Relaxed structures from a DFT study of Sb on Te's site at the intrinsic stacking fault on (111) in ZnTe (F-43m)

They can include metastable forms and reference structures, such as a clean host or a free molecule. Learned potentials proposed many of the starting structures, and made any amorphous part.

A guest at one site (SbTe95Zn96, charge -1), relaxed in r2SCAN:
192
Lattice="12.9704 -7.4884 0 0 14.9769 0 0 0 28.2747" pbc="T T T"
Te 6.482 -3.742 2.628
Te 10.809 -3.745 2.629
Te 0 0 2.63
Te 4.324 0 2.629
Te 8.647 0 2.633
Te 2.163 3.743 2.629
Te 6.49 3.746 2.628
Te 10.81 3.744 2.629
Te 0 7.483 2.628
Te 4.324 7.488 2.633
Te 8.647 7.489 2.629
Te 2.162 11.232 2.629
Zn 8.643 -4.99 3.514
Zn 10.809 -1.25 3.522
Zn 2.163 -1.249 3.521
Zn 6.484 -1.247 3.522
Zn 0.001 2.496 3.521
Zn 4.328 2.498 3.514
Zn 8.649 2.497 3.522
Zn 2.163 6.238 3.522
Zn 6.487 6.241 3.522
Zn 10.809 6.24 3.521
Zn 0.001 9.98 3.514
Zn 4.322 9.985 3.522
Te 8.641 -4.989 6.152
Te 10.809 -1.252 6.164
Te 2.16 -1.247 6.159
Te 6.482 -1.247 6.164
Te 0.001 2.493 6.159
Te 4.33 2.5 6.152
Te 8.65 2.498 6.164
Te 2.162 6.236 6.164
Te 6.489 6.242 6.164
Te 10.811 6.241 6.159
Te 0 9.977 6.152
Te 4.321 9.986 6.164
Zn 10.801 -6.236 7.052
Zn 4.318 -2.493 7.058
Zn 8.644 -2.497 7.053
Zn 10.811 1.245 7.052
Zn 2.171 1.253 7.053
Zn 6.487 1.251 7.052
Zn 0 4.985 7.058
Zn 4.327 4.991 7.053
Zn 8.653 4.996 7.058
Zn 2.16 8.733 7.053
Zn 6.484 8.74 7.053
Zn 0.001 12.47 7.052
Te 10.814 -6.243 9.674
Te 4.317 -2.492 9.697
Te 8.646 -2.498 9.692
Te 2.157 1.244 9.675
Te 6.485 1.25 9.692
Te 10.811 1.248 9.692
Te 0 4.984 9.697
Te 4.325 4.991 9.692
Te 8.655 4.996 9.697
Te 2.16 8.736 9.692
Te 6.487 8.738 9.692
Te 0 12.487 9.675
Zn 10.806 -3.762 10.592
Zn 6.479 -3.741 10.583
Zn 4.311 0.012 10.591
Zn 8.647 0 10.578
Zn 2.166 3.726 10.591
Zn 6.492 3.748 10.583
Zn 10.827 3.749 10.591
Zn 0 7.481 10.583
Zn 4.324 7.489 10.577
Zn 8.66 7.5 10.591
Zn 2.145 11.238 10.591
Zn -0.001 0.001 10.674
Te 6.481 -3.742 13.237
Te 10.794 -3.746 13.24
Sb 0 -0.001 13.232
Te 4.329 0.013 13.24
Te 8.647 0 13.231
Te 2.177 3.743 13.24
Te 6.49 3.746 13.237
Te 10.817 3.732 13.24
Te 0 7.483 13.237
Te 4.323 7.488 13.231
Te 8.64 7.502 13.24
Te 2.154 11.22 13.24
Zn 10.888 -6.287 14.092
Zn 4.309 -2.487 14.102
Zn 8.649 -2.494 14.113
Zn 2.082 1.203 14.092
Zn 6.486 1.244 14.112
Zn 10.806 1.249 14.113
Zn 0 4.974 14.102
Zn 4.321 4.994 14.113
Zn 8.662 5.001 14.102
Zn 2.165 8.738 14.113
Zn 6.484 8.733 14.113
Zn 0 12.571 14.091
Te 10.801 -6.236 16.782
Te 4.318 -2.493 16.773
Te 8.646 -2.496 16.778
Te 6.487 1.248 16.778
Te 10.809 1.247 16.778
Te 2.17 1.252 16.782
Te 0 4.986 16.773
Te 4.325 4.993 16.778
Te 8.653 4.995 16.773
Te 2.162 8.735 16.778
Te 6.485 8.737 16.778
Te 0 12.472 16.782
Zn 0 0 17.641
Zn 10.808 -3.754 17.66
Zn 6.479 -3.74 17.652
Zn 4.317 0.005 17.66
Zn 8.647 0 17.657
Zn 2.163 3.734 17.66
Zn 6.492 3.748 17.652
Zn 10.819 3.748 17.66
Zn 0.001 7.481 17.652
Zn 4.324 7.488 17.657
Zn 8.655 7.494 17.66
Zn 2.153 11.237 17.66
Te 6.486 -3.745 20.309
Te 10.81 -3.741 20.316
Te 0 0 20.307
Te 4.326 -0.003 20.315
Te 8.647 0 20.312
Te 2.161 3.747 20.316
Te 6.485 3.744 20.309
Te 10.806 3.743 20.316
Te 0 7.489 20.309
Te 4.324 7.488 20.312
Te 8.645 7.486 20.316
Te 2.165 11.232 20.316
Zn 8.649 -4.993 21.188
Zn 2.158 -1.246 21.189
Zn 6.486 -1.25 21.191
Zn 10.81 -1.247 21.192
Zn 0.001 2.491 21.189
Zn 4.323 2.495 21.188
Zn 8.646 2.496 21.191
Zn 2.161 6.241 21.191
Zn 6.485 6.239 21.192
Zn 10.813 6.242 21.189
Zn 0.001 9.986 21.188
Zn 4.325 9.984 21.191
Te 8.647 -4.993 23.843
Te 2.162 -1.248 23.843
Te 6.487 -1.249 23.844
Te 10.809 -1.247 23.844
Te 0.001 2.496 23.843
Te 4.324 2.496 23.843
Te 8.646 2.495 23.844
Te 2.162 6.241 23.844
Te 6.485 6.239 23.844
Te 10.809 6.24 23.843
Te 0.001 9.984 23.843
Te 4.325 9.984 23.844
Zn 10.809 -6.241 24.725
Zn 4.323 -2.496 24.724
Zn 8.648 -2.497 24.726
Zn 2.162 1.248 24.725
Zn 6.485 1.247 24.726
Zn 10.809 1.249 24.726
Zn 0.001 4.991 24.724
Zn 4.323 4.992 24.726
Zn 8.648 4.992 24.724
Zn 2.162 8.737 24.726
Zn 6.487 8.736 24.726
Zn 0.001 12.481 24.725
Te 10.809 -6.241 27.374
Te 4.323 -2.496 27.373
Te 8.647 -2.496 27.375
Te 2.162 1.248 27.374
Te 6.486 1.248 27.375
Te 10.809 1.247 27.375
Te 0 4.991 27.373
Te 4.324 4.992 27.375
Te 8.648 4.993 27.373
Te 2.162 8.736 27.375
Te 6.485 8.736 27.375
Te 0.001 12.48 27.374
Zn 6.484 -3.744 28.259
Zn 10.809 -3.745 28.26
Zn 0.001 0 28.261
Zn 4.324 0 28.26
Zn 8.647 0 28.262
Zn 2.162 3.744 28.26
Zn 6.488 3.745 28.259
Zn 10.809 3.744 28.26
Zn 0.001 7.486 28.259
Zn 4.324 7.488 28.262
Zn 8.648 7.488 28.26
Zn 2.162 11.232 28.26

A guest at one site (SbTe95Zn96, charge -1), relaxed in r2SCAN:
192
Lattice="12.9704 -7.4884 0 0 14.9769 0 0 0 28.2747" pbc="T T T"
Te 6.485 -3.744 2.628
Te 10.809 -3.744 2.632
Te 0 0 2.63
Te 4.324 0 2.63
Te 8.647 0.001 2.628
Te 2.162 3.744 2.63
Te 6.485 3.744 2.632
Te 10.809 3.744 2.628
Te 0 7.488 2.628
Te 4.324 7.488 2.628
Te 8.647 7.489 2.628
Te 2.162 11.233 2.632
Zn 8.646 -4.992 3.515
Zn 2.162 -1.247 3.517
Zn 6.486 -1.248 3.516
Zn 10.808 -1.247 3.515
Zn 0.001 2.496 3.517
Zn 4.323 2.496 3.517
Zn 8.648 2.497 3.515
Zn 2.162 6.241 3.516
Zn 6.486 6.241 3.515
Zn 10.809 6.24 3.516
Zn 0 9.984 3.515
Zn 4.324 9.984 3.515
Te 8.645 -4.991 6.159
Te 2.162 -1.247 6.161
Te 6.485 -1.248 6.161
Te 10.807 -1.247 6.159
Te 0.001 2.496 6.161
Te 4.323 2.496 6.161
Te 8.649 2.497 6.159
Te 2.162 6.24 6.161
Te 6.487 6.241 6.159
Te 10.809 6.241 6.161
Te 0 9.982 6.159
Te 4.324 9.982 6.159
Zn 10.808 -6.238 7.048
Zn 12.968 -2.496 7.048
Zn 6.487 1.25 7.048
Zn 4.326 4.992 7.048
Zn 0.001 12.478 7.048
Zn 4.323 12.479 7.048
Zn 8.647 -2.496 7.051
Zn 2.162 1.248 7.058
Zn 10.809 1.248 7.051
Zn 8.648 4.993 7.051
Zn 2.162 8.736 7.051
Zn 6.486 8.736 7.051
Te 10.806 -6.238 9.687
Te 8.648 -2.496 9.692
Te 12.968 -2.495 9.686
Te 2.162 1.248 9.692
Te 10.809 1.248 9.692
Te 6.488 1.25 9.686
Te 4.327 4.994 9.686
Te 8.647 4.992 9.693
Te 2.162 8.737 9.693
Te 6.486 8.737 9.692
Te 0.001 12.478 9.687
Te 4.323 12.477 9.686
Zn 6.485 -3.743 10.588
Zn 10.811 -3.745 10.593
Zn 4.33 -0.004 10.588
Zn 8.646 0.001 10.588
Zn 6.484 3.744 10.593
Zn 10.81 3.745 10.588
Zn 2.162 3.752 10.588
Zn 0.001 7.487 10.588
Zn 4.324 7.487 10.588
Zn 8.649 7.489 10.588
Zn 12.965 7.486 10.587
Zn 2.162 11.234 10.593
Te 6.486 -3.744 13.236
Te 10.816 -3.748 13.24
Te 0.005 0.003 13.218
Te 4.318 0.003 13.219
Te 8.646 -0.001 13.236
Te 2.162 3.737 13.219
Te 6.478 3.74 13.24
Te 10.808 3.745 13.236
Te 0.001 7.488 13.236
Te 4.323 7.488 13.236
Te 8.648 7.488 13.236
Te 2.162 11.241 13.24
Zn 4.327 -2.479 14.14
Zn 8.653 -2.5 14.129
Zn 6.472 1.235 14.139
Zn 10.809 1.248 14.128
Zn 0.017 4.987 14.139
Zn 4.306 4.987 14.139
Zn 8.641 4.989 14.129
Zn 12.967 5.009 14.14
Zn 2.162 8.743 14.129
Zn 6.485 8.736 14.128
Zn 10.822 8.725 14.14
Zn 2.161 1.247 14.225
Te 4.338 -2.494 16.787
Te 8.651 -2.499 16.782
Sb 2.162 1.248 16.784
Te 6.492 1.235 16.787
Te 10.809 1.248 16.78
Te 0.009 5.004 16.787
Te 4.315 5.004 16.787
Te 8.643 4.99 16.782
Te 12.956 4.994 16.787
Te 2.162 8.741 16.782
Te 6.485 8.737 16.78
Te 10.803 8.723 16.787
Zn 10.824 -3.752 17.643
Zn 0.079 0.045 17.636
Zn 4.246 0.046 17.635
Zn 2.162 3.654 17.634
Zn 6.471 3.736 17.643
Zn 2.162 11.249 17.643
Zn 8.647 0.002 17.655
Zn 12.968 -0.001 17.655
Zn 10.811 3.743 17.655
Zn 4.326 7.487 17.655
Zn 8.647 7.491 17.655
Zn 6.483 11.232 17.655
Te 6.49 -3.743 20.311
Te 10.816 -3.749 20.303
Te 4.336 -0.008 20.313
Te 8.648 -0.005 20.311
Te 6.477 3.74 20.304
Te 10.804 3.745 20.311
Te 2.162 3.759 20.313
Te 0.003 7.492 20.311
Te 4.32 7.492 20.311
Te 8.645 7.484 20.311
Te 12.957 7.481 20.314
Te 2.162 11.241 20.304
Zn 8.653 -4.993 21.18
Zn 10.813 -1.253 21.179
Zn 2.162 -1.23 21.179
Zn 6.481 -1.245 21.196
Zn 0.016 2.487 21.179
Zn 4.308 2.487 21.179
Zn 8.641 2.495 21.18
Zn 2.162 6.235 21.196
Zn 6.481 6.236 21.179
Zn 10.813 6.243 21.196
Zn 0.002 9.99 21.18
Zn 4.321 9.99 21.18
Te 8.649 -4.994 23.838
Te 2.162 -1.248 23.841
Te 10.811 -1.25 23.838
Te 0 2.496 23.841
Te 4.324 2.496 23.841
Te 8.644 2.495 23.838
Te 6.483 6.239 23.838
Te 0 9.987 23.838
Te 4.324 9.987 23.838
Te 6.491 -1.252 23.851
Te 2.162 6.247 23.851
Te 10.803 6.237 23.852
Zn 10.812 -6.241 24.72
Zn 4.322 -2.494 24.72
Zn 8.652 -2.499 24.723
Zn 2.162 1.248 24.719
Zn 6.482 1.248 24.72
Zn 10.809 1.248 24.714
Zn 0.002 4.99 24.72
Zn 4.322 4.99 24.72
Zn 8.642 4.989 24.723
Zn 2.162 8.743 24.723
Zn 6.485 8.736 24.715
Zn 0.001 12.483 24.72
Te 10.809 -6.24 27.374
Te 4.324 -2.496 27.374
Te 8.65 -2.498 27.375
Te 2.162 1.248 27.374
Te 6.485 1.248 27.374
Te 10.809 1.248 27.369
Te 0 4.992 27.374
Te 4.324 4.992 27.374
Te 8.644 4.991 27.375
Te 2.162 8.74 27.375
Te 6.485 8.737 27.369
Te 0 12.481 27.374
Zn 6.486 -3.745 28.254
Zn 10.811 -3.745 28.258
Zn 0 0 28.256
Zn 4.323 0 28.256
Zn 8.648 0 28.254
Zn 2.162 3.744 28.256
Zn 6.484 3.743 28.258
Zn 10.808 3.744 28.254
Zn 0 7.489 28.254
Zn 4.324 7.489 28.254
Zn 8.647 7.488 28.254
Zn 2.162 11.235 28.258

A guest at one site (SbTe95Zn96, charge -1), relaxed in r2SCAN:
192
Lattice="12.9704 -7.4884 0 0 14.9769 0 0 0 28.2747" pbc="T T T"
Te 6.482 -3.742 2.633
Te 10.802 -3.74 2.622
Te 0.002 0.001 2.63
Te 4.322 0.001 2.63
Te 8.644 0.002 2.633
Te 2.162 3.742 2.63
Te 6.492 3.748 2.622
Te 10.812 3.746 2.633
Te 0 7.485 2.633
Te 4.324 7.485 2.633
Te 8.65 7.49 2.633
Te 2.162 11.225 2.622
Zn 8.646 -4.989 3.522
Zn 12.962 -4.987 3.523
Zn 6.48 -1.245 3.528
Zn 10.805 -1.248 3.522
Zn 4.333 2.502 3.524
Zn 8.649 2.5 3.522
Zn 2.162 6.234 3.528
Zn 6.489 6.24 3.522
Zn 10.814 6.244 3.528
Zn 0.003 9.982 3.522
Zn 4.322 9.982 3.522
Zn 2.162 13.718 3.523
Te 2.162 -1.243 6.147
Te 0.004 2.494 6.147
Te 4.318 2.493 6.148
Te 8.647 -4.99 6.161
Te 6.478 -1.244 6.167
Te 10.807 -1.25 6.161
Te 8.647 2.498 6.161
Te 2.162 6.232 6.167
Te 6.487 6.239 6.161
Te 10.816 6.245 6.167
Te 0.002 9.984 6.161
Te 4.321 9.984 6.161
Zn 8.64 -2.492 7.048
Zn 10.809 1.248 7.042
Zn 8.655 4.997 7.047
Zn 2.162 8.728 7.047
Zn 6.485 8.737 7.042
Zn 10.821 -6.228 7.056
Zn 12.966 -2.513 7.056
Zn 2.161 1.248 7.138
Zn 6.473 1.261 7.056
Zn 4.329 4.975 7.057
Zn 0.018 12.485 7.056
Zn 4.307 12.485 7.056
Te 4.335 -2.496 9.696
Te 8.65 -2.497 9.692
Sb 2.162 1.248 9.688
Te 6.491 1.238 9.696
Te 10.809 1.248 9.686
Te 0.005 5.003 9.696
Te 4.317 5.002 9.696
Te 8.644 4.991 9.692
Te 12.959 4.992 9.696
Te 2.162 8.74 9.692
Te 6.485 8.737 9.686
Te 10.802 8.726 9.696
Zn 0.078 0.046 10.539
Zn 4.246 0.045 10.54
Zn 2.16 3.655 10.539
Zn 10.821 -3.752 10.557
Zn 8.647 0.005 10.563
Zn 12.967 -0.002 10.563
Zn 6.473 3.737 10.557
Zn 10.813 3.742 10.563
Zn 4.328 7.486 10.563
Zn 8.647 7.493 10.563
Zn 2.162 11.247 10.557
Zn 6.481 11.231 10.563
Te 6.486 -3.745 13.231
Te 10.813 -3.747 13.229
Te 4.331 -0.004 13.233
Te 8.648 0 13.23
Te 6.48 3.742 13.229
Te 10.808 3.744 13.231
Te 2.162 3.753 13.232
Te 0 7.489 13.231
Te 4.323 7.489 13.23
Te 8.646 7.488 13.231
Te 12.962 7.484 13.232
Te 2.162 11.238 13.229
Zn 10.817 -6.247 14.118
Zn 4.324 -2.486 14.118
Zn 8.652 -2.499 14.111
Zn 2.161 1.248 14.097
Zn 6.477 1.242 14.118
Zn 10.808 1.248 14.114
Zn 0.01 4.988 14.118
Zn 4.314 4.988 14.118
Zn 8.641 4.989 14.111
Zn 2.162 8.743 14.111
Zn 6.485 8.736 14.114
Zn -0.001 12.491 14.118
Te 10.807 -6.239 16.784
Te 8.647 -2.496 16.777
Te 12.968 -2.495 16.784
Te 2.162 1.248 16.774
Te 6.487 1.25 16.784
Te 10.809 1.248 16.779
Te 4.326 4.993 16.784
Te 8.647 4.993 16.777
Te 2.162 8.736 16.777
Te 6.485 8.737 16.779
Te 0.001 12.479 16.784
Te 4.323 12.479 16.784
Zn 6.485 -3.744 17.662
Zn 10.807 -3.743 17.665
Zn 0.004 0.002 17.659
Zn 4.32 0.002 17.659
Zn 8.647 0 17.662
Zn 2.162 3.74 17.659
Zn 6.487 3.745 17.665
Zn 10.809 3.745 17.662
Zn 0 7.489 17.662
Zn 4.324 7.489 17.662
Zn 8.647 7.489 17.662
Zn 2.162 11.231 17.665
Te 6.486 -3.744 20.314
Te 10.808 -3.744 20.316
Te 0 0 20.312
Te 4.323 0 20.312
Te 8.648 0 20.314
Te 2.162 3.744 20.312
Te 6.486 3.745 20.316
Te 10.808 3.744 20.314
Te 0 7.49 20.314
Te 4.324 7.489 20.314
Te 8.646 7.488 20.314
Te 2.162 11.232 20.316
Zn 8.647 -4.993 21.197
Zn 2.162 -1.247 21.195
Zn 6.485 -1.247 21.193
Zn 10.809 -1.247 21.197
Zn 0.001 2.496 21.195
Zn 4.323 2.496 21.195
Zn 8.647 2.496 21.197
Zn 2.162 6.239 21.193
Zn 6.485 6.241 21.197
Zn 10.81 6.241 21.193
Zn 0 9.985 21.197
Zn 4.324 9.985 21.197
Te 8.647 -4.992 23.845
Te 2.162 -1.248 23.844
Te 6.484 -1.247 23.842
Te 10.809 -1.247 23.845
Te 0.001 2.496 23.844
Te 4.324 2.496 23.844
Te 8.648 2.496 23.845
Te 2.162 6.239 23.842
Te 6.486 6.241 23.845
Te 10.81 6.241 23.842
Te 0 9.984 23.845
Te 4.324 9.984 23.845
Zn 10.809 -6.24 24.73
Zn 4.324 -2.496 24.73
Zn 8.645 -2.495 24.729
Zn 2.162 1.248 24.732
Zn 6.485 1.248 24.73
Zn 10.809 1.248 24.733
Zn 0 4.992 24.73
Zn 4.324 4.992 24.73
Zn 8.649 4.994 24.729
Zn 2.162 8.735 24.729
Zn 6.486 8.737 24.733
Zn 0 12.481 24.73
Te 10.809 -6.24 27.374
Te 4.323 -2.496 27.374
Te 8.643 -2.494 27.373
Te 2.162 1.248 27.376
Te 6.485 1.249 27.374
Te 10.809 1.248 27.378
Te 0 4.992 27.374
Te 4.324 4.992 27.374
Te 8.651 4.995 27.373
Te 2.162 8.732 27.373
Te 6.486 8.737 27.378
Te 0.001 12.481 27.374
Zn 6.484 -3.743 28.267
Zn 10.805 -3.742 28.259
Zn 0 0 28.267
Zn 4.324 0 28.267
Zn 8.646 0.001 28.267
Zn 2.162 3.745 28.267
Zn 6.489 3.747 28.259
Zn 10.811 3.745 28.267
Zn 0 7.487 28.267
Zn 4.324 7.487 28.267
Zn 8.649 7.49 28.267
Zn 2.162 11.228 28.259

A guest at one site (SbTe95Zn96, charge -1), relaxed in r2SCAN:
192
Lattice="12.9704 -7.4884 0 0 14.9769 0 0 0 28.2747" pbc="T T T"
Zn 0.001 0.001 0.08
Te 6.488 -3.745 2.631
Te 10.815 -3.733 2.636
Sb -0.001 0.001 2.631
Te 4.329 -0.01 2.636
Te 8.647 0.001 2.627
Te 6.483 3.744 2.631
Te 10.797 3.745 2.636
Te 2.156 3.755 2.636
Te 0 7.492 2.631
Te 4.323 7.489 2.627
Te 8.641 7.479 2.636
Te 2.173 11.234 2.637
Zn 8.659 -4.998 3.491
Zn 2.084 -1.202 3.476
Zn 6.485 -1.244 3.499
Zn 10.806 -1.249 3.499
Zn 0 2.408 3.475
Zn 4.312 2.49 3.491
Zn 8.65 2.496 3.499
Zn 2.165 6.239 3.499
Zn 6.486 6.245 3.499
Zn 10.886 6.285 3.475
Zn 0 9.999 3.491
Zn 4.32 9.984 3.499
Te 8.653 -4.995 6.152
Te 2.175 -1.255 6.158
Te 6.487 -1.251 6.157
Te 10.812 -1.244 6.157
Te 0 2.511 6.157
Te 4.317 2.493 6.152
Te 8.643 2.497 6.157
Te 2.159 6.244 6.157
Te 6.484 6.237 6.157
Te 10.796 6.234 6.157
Te 0 9.993 6.152
Te 4.328 9.986 6.157
Zn 10.824 -6.249 7.024
Zn 4.319 -2.493 7.041
Zn 8.651 -2.499 7.027
Zn 2.146 1.239 7.024
Zn 6.48 1.248 7.027
Zn 10.81 1.254 7.027
Zn 0 4.987 7.041
Zn 4.32 4.989 7.027
Zn 8.652 4.996 7.041
Zn 2.16 8.742 7.027
Zn 6.49 8.736 7.027
Zn 0 12.5 7.024
Te 10.809 -6.24 9.686
Te 4.329 -2.498 9.696
Te 8.649 -2.496 9.685
Te 2.161 1.249 9.686
Te 6.483 1.248 9.685
Te 10.808 1.251 9.685
Te 0 5 9.696
Te 4.321 4.992 9.685
Te 8.641 4.99 9.696
Te 2.162 8.74 9.685
Te 6.487 8.736 9.685
Te 0 12.482 9.686
Zn 6.49 -3.746 10.573
Zn 10.81 -3.746 10.57
Zn 0 0.001 10.569
Zn 4.321 0.001 10.57
Zn 8.647 0.001 10.567
Zn 2.16 3.743 10.57
Zn 6.481 3.743 10.573
Zn 10.81 3.748 10.57
Zn 0 7.495 10.574
Zn 4.323 7.489 10.567
Zn 8.65 7.489 10.57
Zn 2.16 11.236 10.57
Te 6.487 -3.745 13.236
Te 10.808 -3.744 13.234
Te 0 0.001 13.233
Te 4.323 0.001 13.234
Te 8.647 0.001 13.231
Te 2.162 3.745 13.234
Te 6.483 3.744 13.236
Te 10.809 3.745 13.234
Te 0 7.492 13.236
Te 4.323 7.489 13.231
Te 8.647 7.49 13.234
Te 2.161 11.233 13.234
Zn 10.809 -6.24 14.125
Zn 4.324 -2.496 14.123
Zn 8.648 -2.495 14.126
Zn 2.161 1.248 14.125
Zn 6.485 1.247 14.126
Zn 10.807 1.249 14.126
Zn 0 4.993 14.123
Zn 4.322 4.994 14.126
Zn 8.646 4.993 14.123
Zn 2.163 8.738 14.126
Zn 6.485 8.736 14.126
Zn 0 12.482 14.125
Te 10.809 -6.24 16.782
Te 4.323 -2.495 16.779
Te 8.647 -2.495 16.782
Te 2.162 1.249 16.782
Te 6.486 1.249 16.782
Te 10.808 1.248 16.782
Te 0 4.992 16.779
Te 4.324 4.994 16.782
Te 8.648 4.994 16.779
Te 2.162 8.737 16.782
Te 6.485 8.737 16.782
Te 0 12.482 16.782
Zn 6.484 -3.742 17.67
Zn 10.809 -3.743 17.671
Zn 0 0.001 17.673
Zn 4.324 0.001 17.671
Zn 8.647 0.001 17.674
Zn 2.162 3.745 17.671
Zn 6.487 3.746 17.67
Zn 10.809 3.745 17.671
Zn 0 7.487 17.67
Zn 4.324 7.489 17.674
Zn 8.647 7.489 17.671
Zn 2.162 11.234 17.671
Te 6.482 -3.741 20.312
Te 10.808 -3.744 20.314
Te 0 0.001 20.315
Te 4.323 0.001 20.314
Te 8.647 0.001 20.318
Te 2.162 3.745 20.314
Te 6.489 3.747 20.312
Te 10.809 3.745 20.314
Te 0 7.485 20.312
Te 4.324 7.489 20.318
Te 8.647 7.49 20.314
Te 2.161 11.233 20.314
Zn 8.643 -4.989 21.199
Zn 2.162 -1.247 21.206
Zn 6.484 -1.246 21.206
Zn 10.809 -1.249 21.206
Zn 0 2.497 21.206
Zn 4.328 2.499 21.199
Zn 8.649 2.498 21.206
Zn 2.162 6.239 21.206
Zn 6.487 6.242 21.206
Zn 10.809 6.241 21.206
Zn 0 9.981 21.199
Zn 4.322 9.986 21.206
Te 8.64 -4.988 23.837
Te 10.809 -1.251 23.847
Te 2.159 -1.246 23.844
Te 6.482 -1.246 23.847
Te 0 2.494 23.844
Te 4.33 2.501 23.837
Te 8.65 2.499 23.847
Te 2.162 6.238 23.847
Te 6.488 6.243 23.847
Te 10.811 6.242 23.844
Te 0 9.978 23.837
Te 4.321 9.987 23.847
Zn 10.8 -6.234 24.738
Zn 4.318 -2.492 24.742
Zn 8.644 -2.496 24.737
Zn 10.811 1.246 24.737
Zn 2.171 1.254 24.738
Zn 6.487 1.252 24.737
Zn 0 4.987 24.742
Zn 4.327 4.993 24.737
Zn 8.653 4.996 24.742
Zn 2.16 8.735 24.737
Zn 6.484 8.74 24.737
Zn 0 12.471 24.738
Te 10.814 -6.243 27.362
Te 4.316 -2.491 27.381
Te 8.646 -2.497 27.376
Te 2.157 1.246 27.362
Te 10.81 1.248 27.376
Te 6.485 1.251 27.376
Te 0 4.984 27.381
Te 4.325 4.992 27.376
Te 8.654 4.997 27.381
Te 2.16 8.737 27.376
Te 6.486 8.739 27.376
Te 0 12.488 27.362
Zn 10.804 -3.761 28.271
Zn 6.478 -3.739 28.261
Zn 4.311 0.013 28.271
Zn 8.647 0.001 28.257
Zn 2.166 3.728 28.27
Zn 6.492 3.749 28.261
Zn 10.826 3.749 28.27
Zn 0 7.481 28.261
Zn 4.324 7.489 28.257
Zn 8.659 7.502 28.271
Zn 2.144 11.238 28.271
